Relaxed structures: R-3 CaPdF6(01-12) on F-43m SiGe(110)

3 cells of CaPdF6(01-12) on 4 of SiGe(110), with [01-1-1] along [001]; the film is strained by +3.1% and −3.0% in the plane and +0.5% along its normal. The learned potential PET-MAD placed the film on the substrate, for up to three pairs of terminations. DFT then relaxed up to 6 Å on each side of the interface, with the rest of the substrate held and the rest of the film rigid, and the same atoms of each slab alone.

The interface (15 Ca, 90 F, 48 Ge, 8 H, 15 Pd and 48 Si atoms), relaxed in r2SCAN+rVV10:
224
Lattice="0 5.5305 0 -15.6426 0 0 0 0 56" pbc="T T F"
H -15.629 0.519 6.911
H -11.718 0.519 6.911
H -7.807 0.519 6.911
H -3.897 0.519 6.911
H -13.681 3.64 6.881
H -9.77 3.64 6.881
H -5.859 3.64 6.881
H -1.949 3.64 6.881
Si -15.635 1.399 8.118
Si -11.725 1.399 8.118
Si -7.814 1.399 8.118
Si -3.903 1.399 8.118
Ge -13.68 2.748 8.133
Ge -9.769 2.748 8.133
Ge -5.858 2.748 8.133
Ge -1.948 2.748 8.133
Ge -15.635 0.002 10.053
Ge -11.725 0.002 10.053
Ge -7.814 0.002 10.053
Ge -3.903 0.002 10.053
Si -13.681 4.153 10.052
Si -9.771 4.153 10.052
Si -5.86 4.153 10.052
Si -1.95 4.153 10.052
Si -15.64 1.384 12.006
Si -11.729 1.384 12.006
Si -7.819 1.384 12.006
Si -3.908 1.384 12.006
Ge -13.683 2.767 12.008
Ge -9.773 2.767 12.008
Ge -5.862 2.767 12.008
Ge -1.952 2.767 12.008
Ge -11.732 0 13.962
Ge -7.821 0 13.962
Ge -3.911 0 13.962
Ge 0 0 13.962
Si -13.687 4.148 13.962
Si -9.777 4.148 13.962
Si -5.866 4.148 13.962
Si -1.955 4.148 13.962
Si -11.732 1.383 15.917
Si -7.821 1.383 15.917
Si -3.911 1.383 15.917
Si 0 1.383 15.917
Ge -13.687 2.765 15.917
Ge -9.777 2.765 15.917
Ge -5.866 2.765 15.917
Ge -1.955 2.765 15.917
Ge -11.732 0 17.872
Ge -7.821 0 17.872
Ge -3.911 0 17.872
Ge 0 0 17.872
Si -13.687 4.148 17.872
Si -9.777 4.148 17.872
Si -5.866 4.148 17.872
Si -1.955 4.148 17.872
Si -11.732 1.383 19.828
Si -7.821 1.383 19.828
Si -3.911 1.383 19.828
Si 0 1.383 19.828
Ge -13.687 2.765 19.828
Ge -9.777 2.765 19.828
Ge -5.866 2.765 19.828
Ge -1.955 2.765 19.828
Ge -11.732 0 21.783
Ge -7.821 0 21.783
Ge -3.911 0 21.783
Ge 0 0 21.783
Si -13.687 4.148 21.783
Si -9.777 4.148 21.783
Si -5.866 4.148 21.783
Si -1.955 4.148 21.783
Si -11.732 1.383 23.738
Si -7.821 1.383 23.738
Si -3.911 1.383 23.738
Si 0 1.383 23.738
Ge -13.687 2.765 23.738
Ge -9.777 2.765 23.738
Ge -5.866 2.765 23.738
Ge -1.955 2.765 23.738
Ge -11.704 0.018 25.728
Si -13.667 4.136 25.739
Si -9.765 4.146 25.683
Si -5.851 4.126 25.745
Si -1.943 4.091 25.729
Ge -7.808 5.514 25.656
Ge -3.881 5.514 25.672
Ge -0.01 5.511 25.676
Si -7.905 1.407 27.569
Si -3.798 1.435 27.567
Si -0.083 1.394 27.602
Si -11.613 1.415 27.714
Ge -13.675 2.658 27.658
Ge -5.852 2.69 27.723
Ge -9.737 2.943 27.728
Ge -1.927 2.967 27.854
Ge -7.906 5.393 29.405
Ge -3.989 0 29.461
Si -13.612 4.09 29.547
Ge -15.549 5.512 29.529
Ge -11.638 5.474 29.647
Si -5.886 4.101 29.69
Si -1.974 4.717 30.428
F -10.313 2.808 30.574
F -14.941 1.228 30.68
F -4.279 1.31 30.683
Si -9.675 4.272 30.68
F -7.832 1.106 30.796
F -1.857 3.219 30.963
F -13.496 3.415 31.009
F -12.275 0.858 31.121
F -8.289 3.713 31.603
F -2.238 0.067 31.78
Pd -6.149 3.515 31.858
F -10.243 4.805 32.191
F -4.2 3.352 32.326
F -5.818 0.312 32.625
F -15.547 4.959 32.564
Ca -13.865 0.802 32.866
F -15.28 2.385 32.937
F -9.868 1.986 33.015
Ca -7.836 1.095 33.075
Ca -3.904 1.28 33.154
Pd -11.247 3.332 33.351
Pd -0.959 3.623 33.542
F -12.668 4.618 33.9
F -6.395 2.401 34.05
F -12.245 1.861 34.195
F -2.352 4.907 34.244
F -1.922 2.058 34.275
F -7.687 4.832 34.396
F -15.046 0.112 35.104
F -4.686 0.139 35.206
F -14.445 2.886 35.414
F -4.062 2.935 35.392
F -10.041 5.432 35.402
F -9.195 2.828 35.498
Pd -13.645 4.548 35.999
Pd -8.482 4.519 36.111
Pd -3.243 4.561 36.051
Ca -11.126 1.744 36.209
Ca -0.607 1.746 36.162
Ca -5.86 1.817 36.186
F -12.959 0.658 36.721
F -7.745 0.658 36.721
F -2.531 0.658 36.721
F -12.116 3.639 36.771
F -6.902 3.639 36.771
F -1.688 3.639 36.771
F -14.515 4.223 37.806
F -9.301 4.223 37.806
F -4.087 4.223 37.806
F -15.448 1.472 38.199
F -10.234 1.472 38.199
F -5.019 1.472 38.199
F -12.632 2.051 39.239
F -7.418 2.051 39.239
F -2.204 2.051 39.239
F -11.79 5.036 39.285
F -6.576 5.036 39.285
F -1.362 5.036 39.285
Pd -11.07 1.168 39.894
Pd -5.856 1.168 39.894
Pd -0.642 1.168 39.894
Ca -13.679 3.933 39.893
Ca -8.464 3.933 39.893
Ca -3.25 3.933 39.893
F -15.566 2.832 40.503
F -10.352 2.832 40.503
F -5.138 2.832 40.503
F -14.723 0.283 40.553
F -9.509 0.283 40.553
F -4.295 0.283 40.553
F -11.908 0.867 41.588
F -6.694 0.867 41.588
F -1.48 0.867 41.588
F -12.841 3.646 41.981
F -7.627 3.646 41.981
F -2.412 3.646 41.981
F -15.239 4.226 43.021
F -10.025 4.226 43.021
F -4.811 4.226 43.021
F -14.397 1.68 43.066
F -9.183 1.68 43.066
F -3.969 1.68 43.066
Ca -11.072 0.576 43.675
Ca -5.857 0.576 43.675
Ca -0.643 0.576 43.675
Pd -13.677 3.342 43.676
Pd -8.463 3.342 43.676
Pd -3.249 3.342 43.676
F -12.125 2.447 44.343
F -6.91 2.447 44.343
F -1.696 2.447 44.343
F -12.962 5.005 44.293
F -7.748 5.005 44.293
F -2.534 5.005 44.293
F -14.567 3.043 45.346
F -9.352 3.043 45.346
F -4.138 3.043 45.346
F -15.502 0.295 45.798
F -10.287 0.295 45.798
F -5.073 0.295 45.798
F -12.708 0.877 46.88
F -7.494 0.877 46.88
F -2.28 0.877 46.88
F -11.872 3.824 46.868
F -6.658 3.824 46.868
F -1.444 3.824 46.868
Ca -13.8 2.755 47.386
Ca -8.586 2.755 47.386
Ca -3.372 2.755 47.386
Pd -11.157 5.481 47.507
Pd -5.943 5.481 47.507
Pd -0.729 5.481 47.507
F -15.632 1.613 48.137
F -10.418 1.613 48.137
F -5.204 1.613 48.137
F -14.813 4.568 48.149
F -9.599 4.568 48.149
F -4.385 4.568 48.149
F -12.044 5.147 49.13
F -6.83 5.147 49.13
F -1.615 5.147 49.13

The strained slab of R-3 CaPdF6(01-12) alone (15 Ca, 90 F and 15 Pd atoms), relaxed in r2SCAN+rVV10:
120
Lattice="0 5.5305 0 -15.6426 0 0 0 0 32" pbc="T T F"
F -4.711 2.303 6.751
F -9.763 3.274 7.074
F -14.604 1.618 7.202
F -11.504 0.945 7.423
F -1.464 3.151 7.407
F -6.514 0.451 7.737
F -7.078 3.092 7.814
F -12.299 3.519 7.92
F -1.179 0.536 8.163
Pd -5.604 2.016 8.378
Pd -10.808 2.436 8.428
Ca -8.341 4.822 8.432
Pd -0.237 2.169 8.518
Ca -2.86 4.618 8.486
Ca -13.3 5.468 8.51
F -14.953 3.82 8.822
F -4.108 0.939 8.916
F -9.315 1.325 8.899
F -4.738 3.589 9.038
F -10.175 3.9 9.467
F -14.748 1.205 9.706
F -11.819 1.649 9.892
F -1.417 2.531 9.997
F -6.495 1.776 10.086
F -7.57 4.702 10.54
F -12.777 4.714 10.565
F -2.314 4.909 10.604
F -3.883 2.782 11.63
F -4.767 5.325 11.609
F -9.972 5.351 11.619
F -14.324 2.763 11.687
F -9.12 2.755 11.678
F -15.256 5.258 11.691
Ca -0.621 1.688 12.138
Ca -11.05 1.685 12.195
Ca -5.807 1.689 12.213
Pd -8.411 4.442 12.242
Pd -3.194 4.459 12.247
Pd -13.633 4.44 12.255
F -12.909 0.579 12.839
F -7.695 0.579 12.839
F -2.481 0.579 12.839
F -12.066 3.561 12.888
F -6.852 3.561 12.888
F -1.638 3.561 12.888
F -14.465 4.145 13.924
F -9.251 4.145 13.924
F -4.037 4.145 13.924
F -15.398 1.393 14.316
F -10.184 1.393 14.316
F -4.97 1.393 14.316
F -12.582 1.973 15.356
F -7.368 1.973 15.356
F -2.154 1.973 15.356
F -11.741 4.958 15.402
F -6.527 4.958 15.402
F -1.312 4.958 15.402
Pd -11.021 1.089 16.012
Pd -5.806 1.089 16.012
Pd -0.592 1.089 16.012
Ca -13.629 3.854 16.01
Ca -8.415 3.854 16.01
Ca -3.201 3.854 16.01
F -15.517 2.753 16.621
F -10.302 2.753 16.621
F -5.088 2.753 16.621
F -14.674 0.204 16.67
F -9.459 0.204 16.67
F -4.245 0.204 16.67
F -11.858 0.789 17.706
F -6.644 0.789 17.706
F -1.43 0.789 17.706
F -12.791 3.568 18.098
F -7.577 3.568 18.098
F -2.363 3.568 18.098
F -15.189 4.147 19.138
F -9.975 4.147 19.138
F -4.761 4.147 19.138
F -14.348 1.601 19.184
F -9.134 1.601 19.184
F -3.919 1.601 19.184
Ca -11.022 0.498 19.792
Ca -5.808 0.498 19.792
Ca -0.594 0.498 19.792
Pd -13.628 3.264 19.794
Pd -8.413 3.264 19.794
Pd -3.199 3.264 19.794
F -12.912 4.927 20.41
F -7.698 4.927 20.41
F -2.484 4.927 20.41
F -12.075 2.369 20.46
F -6.861 2.369 20.46
F -1.647 2.369 20.46
F -14.517 2.964 21.463
F -9.303 2.964 21.463
F -4.089 2.964 21.463
F -15.452 0.217 21.916
F -10.238 0.217 21.916
F -5.024 0.217 21.916
F -12.658 0.799 22.997
F -7.444 0.799 22.997
F -2.23 0.799 22.997
F -11.823 3.746 22.985
F -6.609 3.746 22.985
F -1.394 3.746 22.985
Ca -13.751 2.677 23.503
Ca -8.537 2.677 23.503
Ca -3.322 2.677 23.503
Pd -11.107 5.403 23.625
Pd -5.893 5.403 23.625
Pd -0.679 5.403 23.625
F -15.582 1.534 24.255
F -10.368 1.534 24.255
F -5.154 1.534 24.255
F -14.764 4.49 24.266
F -9.55 4.49 24.266
F -4.335 4.49 24.266
F -11.994 5.069 25.248
F -6.78 5.069 25.248
F -1.566 5.069 25.248
